Relaxed surfaces of La2W2O9 (P-1)

Miller indices refer to the conventional cell with roughly a = 7.0 Å, b = 7.2 Å, c = 7.3 Å, alpha = 70.3°, beta = 83.6°, gamma = 85.3°. A slab's termination, or an adsorbate's site, needn't be the most stable one. Unless it was free, the lattice is the bulk crystal's, which may come from another functional.

A (10-1) slab (12 La, 54 O and 12 W atoms), relaxed in r2SCAN+rVV10 with the first 38 atoms held:
78
Lattice="7.2292 0 0 3.0435 10.2235 0 0 0 30.9028" pbc="T T F"
O 9.056 6.385 12.109
O 3.464 1.249 12.251
La 4.34 7.225 12.438
O 1.597 3.57 12.492
O 9.674 8.923 12.621
W 8.151 7.731 12.872
W 7.462 2.716 13.358
O 5.939 1.524 13.61
O 6.786 6.877 13.738
La 4.044 3.223 13.793
O 4.92 9.198 13.98
O 6.557 4.062 14.122
O 7.668 9.306 14.17
O 4.24 5.699 14.413
O 2.287 7.365 14.555
O 1.119 1.936 14.699
La 9.918 9.947 14.981
W 6.141 9.672 15.225
O 3.59 1.171 15.434
O 2.328 4.276 15.469
W 2.819 5.999 15.678
La 6.272 5.724 15.922
O 4.798 3.511 16.204
O 6.674 8.306 16.348
O 4.721 9.972 16.49
O 8.522 6.365 16.733
O 6.589 1.385 16.781
O 4.041 6.473 16.923
La 1.874 2.225 17.11
O 9.404 8.794 17.164
O 7.207 3.923 17.293
W 5.685 2.731 17.544
W 8.039 7.94 18.031
O 6.516 6.748 18.282
O 4.32 1.877 18.411
La 4.621 8.446 18.465
O 2.454 4.198 18.652
O 7.134 9.286 18.794
O 4.392 8.267 7.846
O 8.618 7.606 7.903
W 2.846 8.165 8.754
La 6.434 8.295 9.201
O 4.507 4.115 9.284
O 9.537 9.735 9.378
O 7.283 4.669 9.629
O 3.732 0.284 9.803
O 1.856 2.163 9.902
O 3.097 6.934 10.015
La 2.264 4.543 10.403
W 5.692 4.576 10.498
O 5.752 6.45 10.645
O 4.723 9.257 10.677
W 2.272 0.788 10.939
La 5.682 0.541 11.365
O 7.322 8.495 11.484
O 6.188 3.097 11.552
O 4.238 4.777 11.851
O 0.742 1.124 12.08
O 5.175 4.323 18.823
O 1.679 0.67 19.051
O 6.958 2.35 19.351
O 8.868 7.176 19.419
La 7.465 4.906 19.538
W 3.646 4.659 19.963
O 4.237 6.414 20.226
O 3.209 9.221 20.258
W 7.455 0.872 20.405
La 3.654 0.904 20.5
O 5.864 8.737 20.888
O 4.061 3.285 21.001
O 2.186 5.163 21.1
O 5.863 0.779 21.274
O 6.653 5.936 21.525
O 1.41 1.332 21.619
La 2.527 7.375 21.702
W 6.115 7.506 22.149
O 7.572 8.065 22.999
O 4.569 7.404 23.057

A (001) slab (8 La, 36 O and 8 W atoms), relaxed in r2SCAN+rVV10:
52
Lattice="7.032 0 0 0.5934 7.2048 0 0 0 29.1999" pbc="T T F"
O 6.4 3.442 7.78
O 5.152 0.867 8.37
O 1.784 4.484 8.781
W 6.107 2.334 9.063
O 0.586 1.268 9.182
O 4.001 3.005 9.227
O 4.523 5.734 9.184
La 2.972 0.852 9.534
La 7.012 6.046 9.496
W 3.239 4.615 9.793
O 6.262 3.514 10.5
O 2.337 6.178 10.582
O 5.236 0.841 10.835
O 3.409 4.048 11.564
O 2.379 1.375 11.779
O 6.926 6.017 11.871
W 5.383 0.373 12.595
O 1.077 3.655 12.808
La 5.72 4.111 12.881
La 2.17 6.086 13.04
O 4.535 1.968 13.082
W 2.535 2.658 13.08
O 4.687 6.456 13.193
O 6.869 0.747 13.55
O 3.408 4.063 14.051
O 2.186 1.712 14.546
O 7.283 5.511 14.654
O 6.06 3.16 15.148
O 2.6 6.476 15.649
O 4.782 0.767 16.007
W 6.934 4.565 16.12
O 4.933 5.255 16.117
La 0.267 1.138 16.16
La 3.748 3.112 16.319
O 1.359 3.568 16.392
W 4.086 6.85 16.605
O 2.542 1.206 17.329
O 7.089 5.848 17.42
O 6.059 3.175 17.636
O 4.232 6.382 18.365
O 0.1 1.045 18.618
O 3.207 3.709 18.7
W 6.23 2.608 19.407
La 2.457 1.177 19.704
La 6.497 6.371 19.666
O 4.945 1.489 20.016
O 5.468 4.218 19.973
O 1.851 5.955 20.018
W 3.362 4.889 20.137
O 0.652 2.739 20.418
O 4.316 6.356 20.83
O 3.068 3.781 21.42

A (100) slab (8 La, 36 O and 8 W atoms), relaxed in r2SCAN+rVV10:
52
Lattice="7.274 0 0 -2.4511 6.801 0 0 0 29.4855" pbc="T T F"
O -0.39 5.934 7.856
O 2.988 1.662 8.783
La 0.713 4.045 8.909
O 3.225 4.513 8.892
O 5.666 3.162 9.109
W 1.961 0.294 9.227
O 0.282 1.009 9.164
O 1.086 6.116 9.991
W 4.518 4.266 10.089
La 5.251 0.934 10.183
O -1.235 5.346 10.316
O 1.99 0.958 11.25
O 1.194 3.573 11.156
O 3.651 5.656 11.191
O 4.314 2.993 11.36
O -0.388 1.173 12.237
W 1.131 2.204 12.36
La 0.266 5.622 12.423
O 4.546 0.4 12.53
W 3.607 6.079 13.149
O 5.224 5.245 13.22
O 0.062 3.34 13.493
O 2.509 4.756 13.615
O 2.334 2.028 13.683
La 4.997 2.523 13.852
O 6.142 0.335 14.62
O 0.251 5.804 14.866
La 1.397 3.617 15.634
O 4.059 4.112 15.803
O 3.885 1.384 15.871
O -0.943 2.8 15.992
W 2.787 0.06 16.337
O 1.169 0.895 16.265
O 1.847 5.739 16.955
La 6.127 0.518 17.062
W 5.262 3.936 17.126
O -0.492 4.967 17.248
O 2.079 3.147 18.126
O 4.404 5.182 18.236
O 2.743 0.484 18.294
O 5.199 2.567 18.329
O 0.354 0.794 19.169
La 1.142 5.206 19.303
W 1.875 1.874 19.396
O 5.308 0.023 19.495
O -1.163 5.131 20.321
W 4.432 5.846 20.259
O 0.727 2.977 20.377
O 3.169 1.627 20.594
La 5.68 2.095 20.577
O 3.405 4.478 20.702
O 6.783 0.206 21.63

A (120) slab (16 La, 72 O and 16 W atoms), relaxed in r2SCAN+rVV10:
104
Lattice="7.274 0 0 -0.8807 15.2509 0 0 0 28.6919" pbc="T T F"
O 3.698 1.778 7.743
O 5.378 10.65 8.103
O 4.647 14.479 8.525
O 2.598 4.013 8.998
O 2.281 7.807 8.958
O -0.323 8.812 9.019
O 1.338 10.717 9.002
O 6.807 6.149 9.093
O -0.444 12.74 9.132
W -0.482 10.973 9.18
W 3.615 2.413 9.323
La 3.485 10.049 9.434
O 1.897 14.342 9.369
O 5.035 3.569 9.691
W 0.638 7.481 9.706
La -0.374 15.002 9.739
La 0.33 3.968 9.943
La 3.885 5.775 9.918
W 3.601 14.176 9.891
O 1.994 1.885 10.23
O 3.684 12.344 10.193
O 4.423 0.973 10.317
O 1.623 5.9 10.582
O 6.12 10.679 10.815
O 4.507 8.008 10.897
O 7.017 1.781 11.154
O 5.124 14.291 11.17
O 0.588 8.117 11.444
O 6.227 5.287 11.634
O 3.247 10.084 11.886
O 2.826 14.147 12.045
O 0.391 15.098 12.05
O 1.274 3.72 12.189
W 1.272 1.919 12.371
O 3.607 5.393 12.364
O 0.026 12.502 12.355
La 4.678 12.233 12.467
La 5.243 0.943 12.62
W 4.346 8.646 12.583
La 1.276 6.129 12.897
W 1.283 13.674 12.944
O 2.933 1.636 13.011
La 0.833 10.149 12.983
W 5.257 5.079 13.118
O 5.517 9.831 13.254
O 5.225 3.313 13.368
O 5.232 7.17 13.395
O 2.302 12.155 13.532
O 2.847 8.141 13.553
O 0.226 1.738 13.813
O 5.181 14.2 14.08
O 6.759 5.243 14.312
O 0.498 8.05 14.38
O 1.196 14.344 14.612
O -0.243 11.555 14.879
O 4.41 5.152 15.139
O 4.955 1.138 15.16
O 2.026 6.124 15.297
O 2.033 9.98 15.324
O 1.74 3.462 15.438
W 2.001 8.215 15.574
La 6.425 3.145 15.708
O 4.324 11.657 15.68
W 5.094 14.871 15.748
La 5.982 7.164 15.795
W 2.912 4.647 16.109
La 2.014 12.351 16.072
La 2.58 1.06 16.225
O -0.042 0.792 16.337
O 3.651 7.901 16.328
W 5.985 11.375 16.321
O 5.984 9.574 16.503
O 5.986 13.447 16.642
O 3.551 14.397 16.646
O 4.011 3.209 16.806
O 1.03 8.006 17.057
O 6.67 5.176 17.248
O 0.241 11.513 17.538
O 1.253 14.253 17.522
O 2.751 5.285 17.795
O 1.138 2.615 17.877
O 5.634 7.393 18.11
O 2.835 12.321 18.375
O 3.574 0.95 18.499
O 5.264 11.409 18.461
La -0.347 9.325 18.749
La 3.373 7.519 18.774
W 2.776 14.368 18.801
W 6.62 5.812 18.985
O 2.223 9.724 19.001
La -0.523 13.542 18.953
La 3.773 3.244 19.258
O 4.48 14.203 19.323
W 3.643 10.88 19.369
W 0.465 2.32 19.512
O 0.427 0.553 19.56
O 0.45 7.144 19.599
O 5.919 2.577 19.69
O 0.307 4.482 19.673
O 4.977 5.487 19.734
O 4.66 9.28 19.694
O 1.73 14.065 20.167
O 1.88 2.643 20.589
O 3.56 11.515 20.949

A (100) slab (8 La, 36 O and 8 W atoms), relaxed in r2SCAN+rVV10:
52
Lattice="7.274 0 0 -2.4511 6.801 0 0 0 29.8902" pbc="T T F"
O 1.256 3.372 7.893
O 2.049 0.651 8.138
O 2.408 6.601 8.639
W 1.278 1.995 9.025
La 0.38 5.342 9.045
O -0.313 1.051 9.198
O 5.076 5.053 9.518
W 3.605 6.102 9.876
O 2.559 2.154 10.319
O 0.15 3.281 10.291
O 2.482 4.813 10.452
La 5.197 2.62 10.697
O 5.961 0.304 11.388
O 0.134 5.945 11.396
La 1.538 3.463 12.278
O 4.16 4.112 12.476
O 3.803 1.439 12.598
O -0.894 2.817 12.78
W 2.771 0.017 12.94
O 1.136 0.847 13.056
O 1.808 5.749 13.549
La 6.047 0.594 13.865
W 5.276 4.001 13.89
O -0.533 5.094 13.967
O 1.985 3.151 14.787
O 4.281 5.235 14.876
O 2.897 0.575 15.015
O 5.193 2.658 15.104
O 0.438 0.715 15.924
W 1.903 1.808 16
La 1.132 5.215 16.025
O 5.371 0.06 16.341
O -1.232 4.962 16.834
W 4.407 5.792 16.95
O 0.798 2.992 17.11
O 3.376 4.37 17.293
O 3.019 1.697 17.414
La 5.641 2.346 17.612
O 1.217 5.505 18.502
O 4.593 6.665 18.495
La 1.982 3.189 19.193
O 4.697 0.997 19.438
O -0.246 2.528 19.599
O 4.62 3.655 19.571
W 1.123 6.509 20.014
O 2.102 0.756 20.372
O 0.218 4.758 20.692
La 6.799 0.467 20.845
W -1.373 3.815 20.865
O 2.32 6.009 21.251
O 5.129 5.158 21.752
O 5.923 2.438 21.998

A (100) slab (12 La, 54 O and 12 W atoms), relaxed in r2SCAN+rVV10 with the first 30 atoms held:
78
Lattice="7.274 0 0 -2.4511 6.801 0 0 0 36.4658" pbc="T T F"
La 4.973 2.557 13.871
O 6.191 0.324 14.685
O 0.202 5.816 14.8
La 1.42 3.583 15.614
O 3.878 1.36 15.83
O 4.039 4.044 15.816
O -0.931 2.842 16.016
W 2.782 0.023 16.277
O 1.176 0.894 16.327
O 1.828 5.745 16.907
La 6.08 0.587 17.135
W 5.255 3.96 17.145
O -0.539 5.059 17.256
O 1.983 3.169 18.088
O 4.312 5.242 18.165
O 2.867 0.567 18.301
O 5.196 2.64 18.378
O 0.444 0.75 19.21
W 1.923 1.849 19.321
La 1.098 5.222 19.331
O 5.351 0.064 19.558
O -1.271 4.915 20.139
W 4.397 5.787 20.188
O 0.835 2.967 20.45
O 3.3 4.449 20.636
O 3.14 1.765 20.65
La 5.758 2.226 20.852
O 4.525 6.794 21.666
O 0.987 5.485 21.78
La 2.206 3.252 22.594
O -0.404 5.928 7.852
O 2.99 1.648 8.782
La 0.689 4.029 8.904
O 3.216 4.492 8.909
O 5.662 3.159 9.147
W 1.955 0.287 9.224
O 0.28 1.016 9.172
O 1.084 6.106 9.985
W 4.497 4.272 10.12
La 5.243 0.935 10.202
O -1.245 5.354 10.317
O 1.186 3.557 11.149
O 3.636 5.647 11.212
O 2.002 0.954 11.252
O 4.301 2.986 11.385
O -0.376 1.144 12.256
W 1.131 2.192 12.359
La 0.276 5.605 12.39
O 4.555 0.405 12.57
O 5.22 5.233 13.22
W 3.616 6.101 13.199
O 0.06 3.331 13.487
O 2.514 4.769 13.644
O 2.333 2.036 13.686
O 4.665 1.04 22.822
O 4.846 3.773 22.779
O -0.156 2.479 22.979
O 1.958 0.576 23.245
W 1.111 6.509 23.267
O 2.623 5.404 23.896
La 6.902 0.205 24.076
W -1.226 3.618 24.107
O 0.28 4.665 24.209
O 2.877 2.823 25.081
O 5.176 4.856 25.213
O 3.542 0.162 25.254
O 5.993 2.253 25.316
O 1.15 0.455 26.148
W 2.681 1.538 26.345
La 1.936 4.874 26.264
O 3.644 6.504 26.48
W 5.223 5.522 27.242
O 1.517 2.65 27.319
O -0.376 4.793 27.293
O 3.962 1.317 27.557
La 6.489 1.78 27.562
O 4.188 4.161 27.684
O -2.142 6.682 28.614

A (001) slab (12 La, 54 O and 12 W atoms), relaxed in r2SCAN+rVV10 with the first 30 atoms held:
78
Lattice="7.032 0 0 0.5934 7.2048 0 0 0 36.0157" pbc="T T F"
O 3.385 4.069 14.027
O 2.157 1.753 14.564
O 7.311 5.47 14.636
O 6.084 3.154 15.173
O 2.628 6.489 15.622
O 4.773 0.778 16.003
O 4.935 5.261 16.072
La 0.279 1.151 16.169
La 3.735 3.102 16.25
W 6.927 4.612 16.155
O 1.328 3.586 16.484
W 4.087 6.862 16.614
O 2.547 1.161 17.358
O 7.098 5.967 17.37
O 5.969 3.321 17.653
O 4.311 6.31 18.362
O 3.183 3.663 18.646
O 0.108 1.265 18.658
W 6.194 2.768 19.401
O 1.921 6.044 19.532
La 2.376 1.275 19.847
La 6.546 6.529 19.766
O 5.346 4.37 19.944
W 3.354 5.019 19.861
O 4.914 1.648 20.013
O 0.621 3.142 20.394
O 4.197 6.477 20.843
O 2.969 4.161 21.38
O 0.498 0.673 21.452
O 6.896 5.561 21.989
O 6.412 3.4 7.774
O 5.172 0.826 8.391
O 1.787 4.462 8.776
W 6.113 2.312 9.072
O 0.596 1.252 9.212
O 4.002 2.975 9.198
O 4.526 5.708 9.183
La 2.982 0.819 9.544
La 7.015 6.025 9.505
W 3.244 4.58 9.784
O 6.253 3.51 10.493
O 2.344 6.142 10.584
O 5.227 0.848 10.855
O 3.415 3.989 11.547
O 2.376 1.323 11.804
O 6.921 6.014 11.876
W 5.376 0.365 12.608
O 1.069 3.633 12.755
La 5.723 4.099 12.907
La 2.164 6.087 13.036
O 4.524 1.955 13.116
W 2.521 2.649 13.061
O 4.684 6.438 13.194
O 6.861 0.734 13.569
O 2.827 1.691 22.447
O 5.597 3.192 22.821
O 5.164 0.471 22.9
La 1.085 3.544 22.979
W 0.728 6.982 22.955
La 4.558 5.532 23.109
O 2.18 5.998 23.26
W 4.312 2.061 23.407
O 3.36 3.617 24.14
O 0.28 1.103 24.211
O 6.866 5.642 24.469
O 4.46 1.578 25.161
O 0.905 3.489 25.432
O 4.028 6.121 25.522
W 7.036 5.051 26.232
La 6.706 1.607 26.472
La 3.265 3.606 26.511
O 2.06 1.174 26.804
O 5.755 3.923 26.833
O 6.279 6.656 26.817
W 3.574 0.114 26.944
O 1.461 5.168 27.24
O 4.516 1.6 27.625
O 3.869 6.231 28.242

A (110) slab (12 La, 54 O and 12 W atoms), relaxed in r2SCAN+rVV10:
78
Lattice="7.274 0 0 -1.6659 9.5179 0 0 0 31.6052" pbc="T T F"
O 3.908 6.985 7.937
O 3.507 0.221 7.989
O 1.027 6.619 8.713
O 2.88 4.54 8.916
W 2.78 6.31 9.125
La -1.209 7.262 9.326
W 3.58 0.351 9.686
O 2.494 1.875 10.003
O 5.026 1.416 10.197
O 2.737 8.213 10.156
O 4.328 6.097 10.379
O 0.303 8.996 10.455
O -0.705 4.073 10.7
La 0.231 1.612 10.76
La 3.854 3.623 10.944
O 1.99 5.752 11.17
O 5.296 8.731 11.198
O -0.48 6.598 11.487
W 0.452 4.971 11.785
O 1.502 3.38 11.935
La 3.554 7.439 12.331
W -0.395 8.461 12.42
O 1.291 0.708 12.793
O 6.243 2.289 12.787
O 4.448 5.092 13.023
O 1.195 7.898 13.056
O 3.574 2.226 13.525
O 0.315 5.015 13.589
O 5.757 7.862 13.689
O 3.458 9.416 13.807
W 5.198 1.665 14.102
La 1.237 2.698 14.282
W 4.371 5.142 14.814
O 3.282 6.718 14.764
O 5.276 3.496 15.1
O 6.737 1.379 15.291
O 2.866 4.323 15.539
La 0.92 6.46 15.652
O 5.607 6.073 15.754
O -0.016 8.881 15.851
La 4.672 8.494 15.953
O 4.391 1.113 16.067
O 0.52 4.057 16.314
O 1.982 1.94 16.505
W 2.887 0.294 16.791
O 2.31 8.236 16.842
La 6.02 2.738 17.323
W 2.06 3.772 17.503
O 2.134 5.538 17.798
O -0.166 7.093 17.916
O 6.943 0.421 18.016
O 3.684 3.211 18.08
O 4.397 7.056 18.549
O 2.81 0.344 18.582
O 1.014 3.148 18.818
O 5.967 4.728 18.812
W 5.987 6.493 19.186
La 2.038 7.515 19.274
O 5.755 2.057 19.67
W 6.806 0.465 19.82
O -1.202 8.356 20.118
O 0.296 6.223 20.408
O 3.601 9.202 20.435
La 3.403 1.813 20.661
La -0.247 3.824 20.845
O 0.689 1.363 20.905
O 5.288 5.958 21.15
O 1.264 8.857 21.226
O 2.232 4.02 21.408
O 2.855 6.741 21.45
O 4.764 3.561 21.602
W 3.678 5.085 21.919
La -0.473 7.692 22.279
W 2.812 8.645 22.48
O 4.378 0.897 22.689
O 4.565 8.335 22.892
O 3.751 5.215 23.616
O 1.684 7.969 23.668

A (011) slab (8 La, 36 O and 8 W atoms), relaxed in r2SCAN+rVV10 with the first 20 atoms held:
52
Lattice="7.032 0 0 -0.2188 8.3347 0 0 0 27.4328" pbc="T T F"
O 1.109 0.498 11.834
La 1.939 4.752 11.88
O 0.061 3.093 12.311
O 4.477 4.831 12.281
O 5.532 7.723 12.291
W 6.708 1.357 12.484
W 5.756 5.976 12.844
O 4.716 1.798 12.967
O 2.746 7.109 13.142
O 2.409 2.873 13.712
O 0.183 5.38 13.721
O 6.879 1.144 14.291
O 4.909 6.454 14.466
W 3.868 2.277 14.588
W 2.916 6.895 14.949
O 4.093 0.529 15.142
O 2.532 5.159 15.122
O 5.148 3.421 15.152
La 0.654 3.5 15.553
O 1.483 7.755 15.599
O 2.749 6.379 7.402
O 3.534 2.755 8.033
O 5.308 5.736 8.778
W 3.508 6.317 8.93
O 1.504 1.006 8.953
W 2.188 2.649 9.142
O 0.737 3.742 9.167
O 4.295 7.955 9.373
La 6.739 7.626 9.742
O 3.236 4.633 9.783
La 5.484 3.724 10.07
O 2.128 6.798 10.225
O 5.871 1.384 10.721
O 2.843 2.526 10.851
O 6.741 5.68 11.199
La 3.493 0.316 11.371
La 6.132 7.936 16.062
O 2.883 2.573 16.233
O 6.782 5.726 16.581
O 3.754 6.869 16.712
O 0.464 1.454 17.208
La 4.14 4.529 17.362
O 6.388 3.619 17.65
La 2.886 0.626 17.691
O 5.329 0.298 18.059
O 1.855 4.511 18.266
W 0.405 5.604 18.291
W 6.117 1.935 18.503
O 1.089 7.246 18.48
O 4.317 2.517 18.655
O 6.091 5.498 19.4
O 6.876 1.874 20.031

A (1-10) slab (12 La, 54 O and 12 W atoms), relaxed in r2SCAN+rVV10:
78
Lattice="7.274 0 0 -3.2362 9.9792 0 0 0 29.8578" pbc="T T F"
O 4.187 5.576 7.711
O 1.519 4.553 7.772
La -0.649 6.018 8.304
O -1.793 8.031 8.45
O 6.094 1.638 8.748
W 2.752 5.492 8.77
O 3.374 1.634 8.951
La 1.122 2.326 9.118
O 1.382 6.734 9.123
O -0.553 4.289 9.782
W 4.809 1.3 9.964
O 2.998 4.264 10.029
O 3.668 6.922 9.969
O 1 0.089 10.224
W -2.252 8.236 10.206
O 1.771 9.539 10.169
O -0.82 7.367 10.837
O 5.849 2.294 11.239
O 1.061 2.744 11.321
W -0.475 4.049 11.619
La 1.756 7.631 11.625
O 3.589 1.485 11.67
O 4.112 8.372 11.931
O 0.825 5.254 11.954
O 5.311 4.896 12.194
La 2.943 3.75 12.471
La 0.258 0.733 12.613
O -0.679 9.182 12.841
O 2.018 9.86 13.008
O 3.095 6.211 13.235
W 3.598 0.524 13.42
O -0.325 3.171 13.417
La -1.871 7.139 13.676
O 2.139 1.778 13.781
O 0.758 7.149 13.969
O 4.532 2.511 14.146
O -2.915 9.24 14.63
O 2.044 4.386 14.787
W 2.032 6.189 14.818
W 5.948 3.273 15.04
O -1.338 5.076 15.071
O 3.621 0.223 15.228
O 3.448 6.951 15.712
O -0.052 2.313 15.889
O -1.433 7.684 16.077
La 2.577 2.323 16.182
O 1.031 6.291 16.44
W -2.892 8.938 16.438
O 4.885 3.252 16.623
O 2.726 9.582 16.849
O 1.385 0.28 17.017
La 0.448 8.729 17.245
La 5.037 5.712 17.387
O 2.669 4.567 17.664
O 3.868 1.09 17.927
O -0.119 4.209 17.903
La 6.224 1.832 18.233
W 1.181 5.414 18.239
O 4.391 7.977 18.187
O -0.355 6.718 18.536
O 2.131 7.168 18.619
O 1.526 2.095 19.021
O -0.294 9.373 19.634
W 2.958 1.226 19.652
O 2.973 9.903 19.689
O 4.982 5.199 19.829
O 4.312 2.54 19.888
W 3.171 8.163 19.893
O 1.259 5.173 20.076
O -0.676 2.728 20.735
La -0.415 7.136 20.74
O 4.606 7.828 20.907
W 5.228 3.97 21.088
O 1.886 7.824 21.109
O 2.499 1.431 21.408
La 1.355 3.444 21.554
O 3.794 3.887 22.147
O -0.813 4.909 22.086

A (1-20) slab (16 La, 72 O and 16 W atoms), relaxed in r2SCAN+rVV10:
104
Lattice="7.274 0 0 3.2526 15.8297 0 0 0 28.7364" pbc="T T F"
O 4.821 15.773 7.739
O 6.781 2.833 8.011
O 5.492 13.235 8.465
O 5.198 6.647 8.763
O 9.233 12.324 9.024
O 8.128 9.742 9.076
W 5.15 14.872 9.144
W 7.608 3.136 9.481
O 2.568 7.034 9.527
La 7.453 7.355 9.484
O 1.824 2.151 9.648
O 3.699 10.355 9.629
O 3.925 4.355 9.697
La 5.865 11.266 9.714
O 7.752 4.906 9.81
O 6.74 15.565 9.795
W 4.021 6.102 9.999
W 9.268 10.764 10.044
O 3.648 15.166 10.186
La 8.665 14.057 10.369
La 3.999 2.131 10.702
O 6.046 9.011 10.751
O 6.513 2.654 10.852
O 7.745 11.799 10.97
O 5.386 13.262 11.063
O 5.276 6.509 11.336
O 2.911 12.406 11.561
O 5.484 0.372 11.749
O 7.628 7.125 11.744
O 9.256 9.871 11.694
O 2.932 5.818 11.874
O 1.783 3.287 12.173
La 6.79 4.782 12.431
W 6.049 8.215 12.379
La 0.546 0.998 12.515
O 3.113 0.902 12.609
O 4.478 3.78 12.563
W 4.385 12.863 12.551
O 7.751 13.977 12.787
O 4.448 8.656 13.042
W 2.833 4.395 13.139
La 2.158 7.861 13.143
O 5.537 11.56 13.077
O 4.343 14.574 13.203
O 7.149 9.214 13.349
W 7.713 15.684 13.288
La 8.31 11.499 13.372
O 1.32 5.419 13.84
O 6.118 6.712 13.82
O 6.794 2.821 13.914
O 3.269 12.397 14.119
O 5.95 0.353 14.264
O 3.696 6.059 14.472
O 2.355 9.845 14.617
O 2.852 3.592 14.823
O 1.052 0.993 14.897
O 6.781 15.53 14.916
W 5.185 6.558 15.448
La 4.589 10.743 15.364
O 5.749 13.028 15.387
O 8.556 7.668 15.533
W 6.813 2.017 15.597
La 3.467 14.381 15.594
O 7.361 10.682 15.66
O 8.45 13.586 15.695
O 5.148 8.265 15.949
O 6.533 5.51 16.127
O 5.168 2.632 16.173
La 1.825 5.414 16.221
W 8.513 9.379 16.186
La 2.855 1.63 16.306
W 6.85 14.027 16.357
O 7.863 3.125 16.563
O 6.714 0.594 16.862
O 4.162 6.04 16.987
O 3.642 12.371 17.043
O 5.27 15.116 16.993
O 2.714 9.836 17.175
O 7.623 15.733 17.401
O 7.513 8.98 17.673
O 5.153 10.443 17.766
O 3.133 3.758 17.884
La 5.647 4.282 18.034
O 6.853 13.231 17.986
La 4.234 8.185 18.368
O 1.976 7.076 18.55
W 5.625 0.31 18.737
W 3.63 11.477 18.692
O 1.894 1.507 18.927
O 6.159 6.677 18.941
O 5.721 2.058 19.039
La 7.033 10.976 19.023
O 7.822 4.262 19.089
O 9.2 11.887 19.107
O 10.33 15.208 19.209
W 2.038 3.276 19.255
La 5.445 14.887 19.253
W 7.749 7.37 19.592
O 3.665 9.918 19.712
O 4.771 12.499 19.661
O 7.701 15.595 19.973
O 7.406 9.007 20.271
O 2.865 3.579 20.725
O 8.078 6.468 20.998

A (01-1) slab (12 La, 54 O and 12 W atoms), relaxed in r2SCAN+rVV10 with the first 26 atoms held:
78
Lattice="7.032 0 0 -1.4056 11.7837 0 0 0 27.2557" pbc="T T F"
La 1.298 8.321 11.987
O 1.875 4.483 12.119
O 5.923 7.791 12.077
O 3.071 1.453 12.244
La 0.533 1.853 12.164
O -0.279 10.396 12.582
O 4.661 5.336 12.731
O 5.809 0.014 12.797
W 4.49 7.144 12.938
O 3.647 8.902 12.896
O 5.297 2.549 13.128
W 4.35 0.893 13.391
O 2.498 6.662 13.381
W 1.651 5.042 13.865
O 2.097 11.057 13.875
O 0.704 3.386 14.128
W 0.105 10.575 14.318
O 0.948 8.817 14.36
O 1.34 0.6 14.525
O 0.192 5.921 14.458
O 4.875 7.323 14.674
O 2.93 4.483 15.012
O 4.126 1.453 15.136
La 5.468 4.082 15.092
O 5.704 9.928 15.179
La 3.297 9.398 15.268
O 4.382 1.981 7.348
O 0.057 1.423 7.716
La 2.117 2.388 7.978
O 2.367 7.214 8.045
O 0.76 10.135 7.965
O 0.676 4.445 8.371
La -0.059 7.751 8.404
W 5.492 1.083 8.477
O 5.166 6.007 8.454
O 4.078 11.121 8.587
O 4.704 8.446 8.948
W 3.74 6.869 9.127
O 3.195 0.655 9.152
W 0.936 10.866 9.587
O 3.009 5.037 9.661
O 5.557 1.767 10.149
W 1.011 4.665 10.094
O 1.825 2.86 10.203
O -0.009 9.166 10.152
O 0.781 6.472 10.316
O -0.531 11.731 10.28
O 2.275 10.223 10.669
O 3.505 7.279 10.933
La 4.791 9.93 10.898
O -0.44 4.036 10.971
La 4.162 3.571 11.174
La 1.839 2.365 16.082
O 6.441 1.9 16.285
O 1.091 10.44 16.323
La -0.195 7.789 16.358
O 2.32 7.496 16.587
O 3.814 11.247 16.94
O 5.126 5.988 16.976
O 4.176 3.076 17.053
O 0.444 4.168 17.107
O 4.604 8.553 17.104
W 4.991 1.271 17.162
O 2.992 0.899 17.594
W 3.659 6.853 17.669
O 2.806 5.28 18.103
W 0.856 10.85 18.128
O -0.109 9.273 18.308
O 0.518 6.598 18.669
W 0.509 4.852 18.779
O -0.57 11.712 18.802
O 5.325 1.49 18.884
La 4.655 9.968 18.851
O 2.228 10.505 19.211
La 3.884 3.548 19.278
O 3.835 7.584 19.291
O 5.944 4.512 19.54
O 1.619 3.954 19.908

A (101) slab (12 La, 54 O and 12 W atoms), relaxed in r2SCAN+rVV10 with the first 46 atoms held:
78
Lattice="7.2292 0 0 1.889 9.3472 0 0 0 32.9774" pbc="T T F"
O 1.924 6.056 12.147
O 4.064 0.418 12.295
O 4.333 4.957 12.534
O 3.683 8.124 12.749
O 6.809 3.592 12.776
O 2.328 3.399 12.879
O 6.683 6.772 12.93
W 0.801 2.336 13.22
O 6.61 1.064 13.489
La 4.578 2.573 13.5
La 3.398 6.285 14.367
O 8.595 7.794 14.378
W 7.175 6.522 14.647
O 1.293 2.086 14.937
O 5.648 5.458 14.988
O 4.293 0.734 15.118
O 1.167 5.266 15.091
O 3.642 3.901 15.333
O 3.912 8.44 15.572
O 6.052 2.802 15.72
La 6.806 0.385 15.95
O 6.642 7.612 16.039
W 5.277 9.285 16.446
W 5.165 4.124 16.531
O 3.8 5.797 16.938
La 1.747 3.677 17.027
O 2.502 1.26 17.258
O 6.53 4.969 17.406
O 4.911 0.161 17.644
O 4.26 3.328 17.859
O 2.046 8.143 17.886
O 7.26 1.976 18.041
O 4.794 7.951 17.99
W 3.267 6.887 18.33
O 1.847 5.615 18.599
La 7.044 7.124 18.611
La 3.975 1.489 19.477
O 1.943 2.998 19.488
W 0.523 1.726 19.758
O 3.759 6.637 20.047
O 6.226 0.663 20.098
O 1.744 0.47 20.202
O 6.759 5.285 20.229
O 6.109 8.452 20.444
O 4.49 3.644 20.682
O 8.518 7.353 20.83
O 4.175 2.266 7.967
La 0.969 1.635 9.478
O 6.274 3.149 9.476
W 4.772 1.978 9.56
O 5.97 0.599 9.835
O 3.187 0.86 9.923
O 3.784 5.486 10.025
O 3.087 8.708 10.284
O 1.511 3.861 10.363
O 5.73 7.533 10.679
O 4.185 3.057 10.981
La 6.072 5.103 10.97
W 2.821 4.73 11.298
W 4.676 8.802 11.351
O 1.29 1.261 11.826
La 8.461 8.526 11.979
La 1.981 4.883 20.998
O 7.263 2.801 21.151
W 5.766 4.607 21.626
W 7.622 8.679 21.68
O 4.368 1.004 21.997
La 4.37 8.306 22.008
O 4.713 5.876 22.299
O 7.043 0.201 22.614
O 7.355 4.701 22.694
O 6.658 7.923 22.952
O 5.366 3.201 23.054
O 2.583 3.463 23.143
W 3.781 2.083 23.417
O 2.279 0.913 23.502
La 7.584 2.427 23.5
O 4.378 1.796 25.01
